Relaxed structures: P-3m1 MgBr2(0001) on R-3m LaCuO2(01-12)

11 cells of MgBr2(0001) on 6 of LaCuO2(01-12), with [5-4-10] along [4-1-3-1]; the film is strained by +4.6% and −4.5% in the plane and +0.5% along its normal. The learned potential PET-MAD placed the film on the substrate, for up to three pairs of terminations. DFT then relaxed up to 6 Å on each side of the interface, with the rest of the substrate held and the rest of the film rigid, and the same atoms of each slab alone.

The interface (66 Br, 36 Cu, 36 La, 33 Mg and 72 O atoms), relaxed in r2SCAN+rVV10:
243
Lattice="7.6638 6.0539 0 -7.6638 12.1079 0 0 0 48" pbc="T T F"
O 0.004 4.649 6.733
O 3.836 4.649 6.733
O -3.828 10.703 6.733
O 0.004 10.703 6.733
O 3.836 10.703 6.733
O 0.004 16.757 6.733
La -1.912 5.849 7.217
La 1.919 5.849 7.217
La 5.751 5.849 7.217
La -5.744 11.903 7.217
La -1.912 11.903 7.217
La 1.919 11.903 7.217
Cu 0.006 2.964 7.309
Cu -3.825 9.018 7.309
Cu 0.007 9.018 7.309
Cu 3.838 9.018 7.309
Cu -3.825 15.072 7.309
Cu 0.007 15.072 7.309
O 0.005 1.242 7.812
O -3.827 7.296 7.812
O 0.005 7.296 7.812
O 3.837 7.296 7.812
O -3.827 13.35 7.812
O 0.005 13.35 7.812
O -1.911 5.857 9.567
O 1.921 5.856 9.567
O 5.753 5.857 9.567
O -5.743 11.91 9.567
O -1.911 11.91 9.567
O 1.921 11.91 9.567
La 0 1.182 10.211
Cu -1.912 4.185 10.237
Cu 1.92 4.185 10.237
La -3.832 7.236 10.211
La 0 7.236 10.211
La 3.832 7.236 10.211
Cu -5.744 10.239 10.237
Cu -1.912 10.239 10.237
Cu 1.92 10.239 10.237
La -3.832 13.29 10.211
La 0 13.29 10.211
Cu -1.912 16.293 10.237
O 1.917 2.508 10.882
O -1.915 8.562 10.882
O 1.917 8.562 10.882
O 5.749 8.562 10.882
O -1.915 14.616 10.882
O 1.917 14.616 10.882
O 0 1.064 12.645
O -3.832 7.118 12.645
O 0 7.118 12.645
O 3.832 7.118 12.645
O -3.832 13.172 12.645
O 0 13.172 12.645
La 1.916 2.416 13.302
Cu 0 5.443 13.302
Cu 3.832 5.443 13.302
La -1.916 8.47 13.302
La 1.916 8.47 13.302
La 5.748 8.47 13.302
Cu -3.832 11.497 13.302
Cu 0 11.497 13.302
Cu 3.832 11.497 13.302
La -1.916 14.524 13.302
La 1.916 14.524 13.302
Cu 0 17.551 13.302
O 0 3.768 13.96
O 3.832 3.768 13.96
O -3.832 9.822 13.96
O 0 9.822 13.96
O 3.832 9.822 13.96
O 0 15.876 13.96
O 1.916 2.276 15.734
O -1.916 8.33 15.734
O 1.916 8.33 15.734
O 5.748 8.33 15.734
O -1.916 14.384 15.734
O 1.916 14.384 15.734
La 0 3.628 16.391
La 3.832 3.628 16.391
Cu -1.916 6.655 16.391
Cu 1.916 6.655 16.391
Cu 5.748 6.655 16.391
La -3.832 9.682 16.391
La 0 9.682 16.391
La 3.832 9.682 16.391
Cu -5.748 12.709 16.391
Cu -1.916 12.709 16.391
Cu 1.916 12.709 16.391
La 0 15.736 16.391
O -1.916 4.981 17.049
O 1.916 4.981 17.049
O 5.748 4.981 17.049
O -5.748 11.034 17.049
O -1.916 11.034 17.049
O 1.916 11.034 17.049
O -0.001 3.499 18.831
O 3.831 3.505 18.827
O -3.828 9.54 18.822
O 0.009 9.552 18.827
O 3.831 9.553 18.832
O -0.007 15.6 18.823
Cu 0.007 1.833 19.486
La -1.916 4.835 19.492
La 1.914 4.831 19.495
La 5.75 4.841 19.483
Cu -3.824 7.885 19.501
Cu 0.007 7.891 19.494
Cu 3.827 7.891 19.501
La -5.747 10.872 19.481
La -1.915 10.877 19.486
La 1.918 10.902 19.486
Cu -3.833 13.942 19.468
Cu -0.01 13.94 19.491
O 0.013 0.156 20.128
O 0 6.219 20.149
O -3.834 12.265 20.106
O -0.009 12.27 20.145
O -3.824 6.219 20.164
O 3.829 6.215 20.15
O -1.909 4.746 21.921
O 1.909 4.722 21.928
O 5.757 4.722 21.904
O -5.735 10.774 21.903
O -1.927 10.782 21.91
O 1.916 10.807 21.904
Cu -1.899 3.026 22.407
Cu 1.914 3.01 22.448
Cu -1.933 9.07 22.428
Cu 1.93 9.086 22.378
Cu -1.91 15.121 22.422
Cu 1.909 15.119 22.431
La 0.014 0.107 22.485
La -3.832 6.178 22.514
La 0 6.195 22.495
La 3.843 6.157 22.493
La -0.008 12.227 22.493
La -3.837 12.25 22.462
O 1.942 7.401 22.923
O 5.77 7.382 22.933
O -1.919 7.397 23.04
O -5.752 13.435 23.039
O -1.93 13.441 23.001
O 1.9 13.434 23.01
Br 4.281 3.885 25.811
Br 0.12 17.071 25.812
Br 0.786 2.774 25.867
Br -1.958 5.485 25.885
Br 1.503 6.575 25.933
Br 4.957 7.719 25.924
Br -4.687 8.264 25.912
Br -1.227 9.367 25.9
Br 2.232 10.48 25.87
Br -4.024 12.079 25.87
Br -0.508 13.195 25.899
Mg 5.668 5.529 27.349
Mg -6.162 12.702 27.311
Mg -2.636 13.783 27.313
Mg -1.27 3.299 27.405
Mg 2.194 4.396 27.389
Mg -0.574 7.166 27.406
Mg 2.916 8.259 27.42
Mg -3.314 9.892 27.415
Mg 0.142 11.017 27.413
Mg 3.613 12.13 27.405
Mg 0.881 14.847 27.375
Br -5.455 10.505 28.848
Br -4.73 14.312 28.83
Br -1.258 15.439 28.815
Br -0.564 1.089 28.87
Br 0.109 4.957 28.916
Br 3.602 6.037 28.906
Br -2.637 7.711 28.924
Br 0.836 8.825 28.906
Br 4.3 9.936 28.906
Br -1.963 11.598 28.89
Br 1.536 12.676 28.92
Br 0.801 2.855 32.145
Br 4.285 3.956 32.145
Br -1.985 5.607 32.145
Br 1.498 6.707 32.145
Br 4.982 7.808 32.145
Br -4.772 8.358 32.145
Br -1.289 9.459 32.145
Br 2.195 10.56 32.145
Br -4.076 12.211 32.145
Br -0.592 13.312 32.145
Br 0.105 17.164 32.145
Mg -1.289 3.405 33.646
Mg 2.195 4.505 33.646
Mg 5.678 5.606 33.646
Mg -0.592 7.257 33.646
Mg 2.891 8.358 33.646
Mg -3.379 10.009 33.646
Mg 0.105 11.11 33.646
Mg 3.588 12.21 33.646
Mg -6.166 12.761 33.646
Mg -2.682 13.861 33.646
Mg 0.801 14.962 33.646
Br -0.592 1.204 35.145
Br 2.891 2.305 35.145
Br 0.105 5.056 35.145
Br 3.588 6.157 35.145
Br -2.682 7.808 35.145
Br 0.801 8.909 35.145
Br 4.285 10.01 35.145
Br -5.469 10.56 35.145
Br -1.985 11.661 35.145
Br 1.498 12.761 35.145
Br -1.289 15.513 35.145
Br 0.76 2.976 38.386
Br 4.243 4.077 38.386
Br -2.027 5.728 38.386
Br 1.456 6.829 38.386
Br 4.94 7.929 38.386
Br -4.814 8.48 38.386
Br -1.33 9.581 38.386
Br 2.153 10.681 38.386
Br -4.117 12.332 38.386
Br -0.634 13.433 38.386
Br 0.063 17.285 38.386
Mg -1.331 3.531 39.885
Mg 2.152 4.632 39.885
Mg 5.636 5.732 39.885
Mg -0.634 7.383 39.885
Mg 2.849 8.484 39.885
Mg -3.421 10.135 39.885
Mg 0.062 11.236 39.885
Mg 3.546 12.337 39.885
Mg -6.208 12.887 39.885
Mg -2.724 13.988 39.885
Mg 0.759 15.088 39.885
Br -0.637 1.339 41.391
Br 2.847 2.44 41.391
Br 0.06 5.192 41.391
Br 3.543 6.292 41.391
Br -2.727 7.943 41.391
Br 0.757 9.044 41.391
Br 4.24 10.145 41.391
Br -5.514 10.695 41.391
Br -2.03 11.796 41.391
Br 1.453 12.897 41.391
Br -1.333 15.648 41.391

The strained slab of P-3m1 MgBr2(0001) alone (66 Br and 33 Mg atoms), relaxed in r2SCAN+rVV10:
99
Lattice="7.6638 6.0539 0 -7.6638 12.1079 0 0 0 28.8" pbc="T T F"
Br 0.843 2.73 6.655
Br 4.325 3.83 6.656
Br -1.943 5.482 6.656
Br 1.538 6.584 6.657
Br 5.022 7.684 6.657
Br -4.733 8.233 6.656
Br -1.248 9.335 6.656
Br 2.236 10.436 6.656
Br -4.035 12.086 6.655
Br -0.553 13.187 6.657
Br 0.144 17.04 6.656
Mg -1.25 3.29 8.162
Mg 2.233 4.391 8.162
Mg 5.715 5.492 8.161
Mg -0.555 7.144 8.162
Mg 2.929 8.244 8.163
Mg -3.341 9.894 8.162
Mg 0.142 10.995 8.161
Mg 3.627 12.097 8.161
Mg -6.129 12.647 8.16
Mg -2.646 13.747 8.162
Mg 0.838 14.848 8.163
Br -0.555 1.093 9.66
Br 0.142 4.947 9.661
Br 3.625 6.047 9.661
Br -2.645 7.699 9.661
Br 0.838 8.8 9.661
Br 4.324 9.9 9.66
Br -5.432 10.45 9.66
Br -1.948 11.55 9.66
Br 1.536 12.652 9.659
Br -4.736 14.303 9.661
Br -1.253 15.403 9.66
Br 0.799 2.868 12.9
Br 4.283 3.969 12.9
Br -1.988 5.62 12.9
Br 1.496 6.721 12.9
Br 4.979 7.822 12.9
Br -4.774 8.372 12.9
Br -1.291 9.473 12.9
Br 2.193 10.573 12.9
Br -4.078 12.225 12.9
Br -0.594 13.325 12.9
Br 0.102 17.178 12.9
Mg -1.291 3.418 14.401
Mg 2.192 4.519 14.401
Mg 5.676 5.62 14.401
Mg -0.594 7.271 14.401
Mg 2.889 8.371 14.401
Mg -3.381 10.022 14.401
Mg 0.102 11.123 14.401
Mg 3.586 12.224 14.401
Mg -6.168 12.774 14.401
Mg -2.684 13.875 14.401
Mg 0.799 14.976 14.401
Br -0.594 1.218 15.9
Br 2.889 2.318 15.9
Br 0.102 5.07 15.9
Br 3.586 6.171 15.9
Br -2.684 7.822 15.9
Br 0.799 8.922 15.9
Br 4.283 10.023 15.9
Br -5.471 10.574 15.9
Br -1.988 11.674 15.9
Br 1.496 12.775 15.9
Br -1.291 15.527 15.9
Br 0.758 2.99 19.141
Br 4.241 4.09 19.141
Br -2.029 5.742 19.141
Br 1.454 6.842 19.141
Br 4.938 7.943 19.141
Br -4.816 8.493 19.141
Br -1.332 9.594 19.141
Br 2.151 10.695 19.141
Br -4.119 12.346 19.141
Br -0.636 13.447 19.141
Br 0.061 17.299 19.141
Mg -1.333 3.544 20.64
Mg 2.15 4.645 20.64
Mg 5.634 5.746 20.64
Mg -0.636 7.397 20.64
Mg 2.847 8.498 20.64
Mg -3.423 10.149 20.64
Mg 0.06 11.249 20.64
Mg 3.544 12.35 20.64
Mg -6.21 12.9 20.64
Mg -2.727 14.001 20.64
Mg 0.757 15.102 20.64
Br -0.639 1.353 22.145
Br 2.845 2.453 22.145
Br 0.058 5.205 22.145
Br 3.541 6.306 22.145
Br -2.729 7.957 22.145
Br 0.754 9.058 22.145
Br 4.238 10.158 22.145
Br -5.516 10.709 22.145
Br -2.032 11.809 22.145
Br 1.451 12.91 22.145
Br -1.336 15.662 22.145
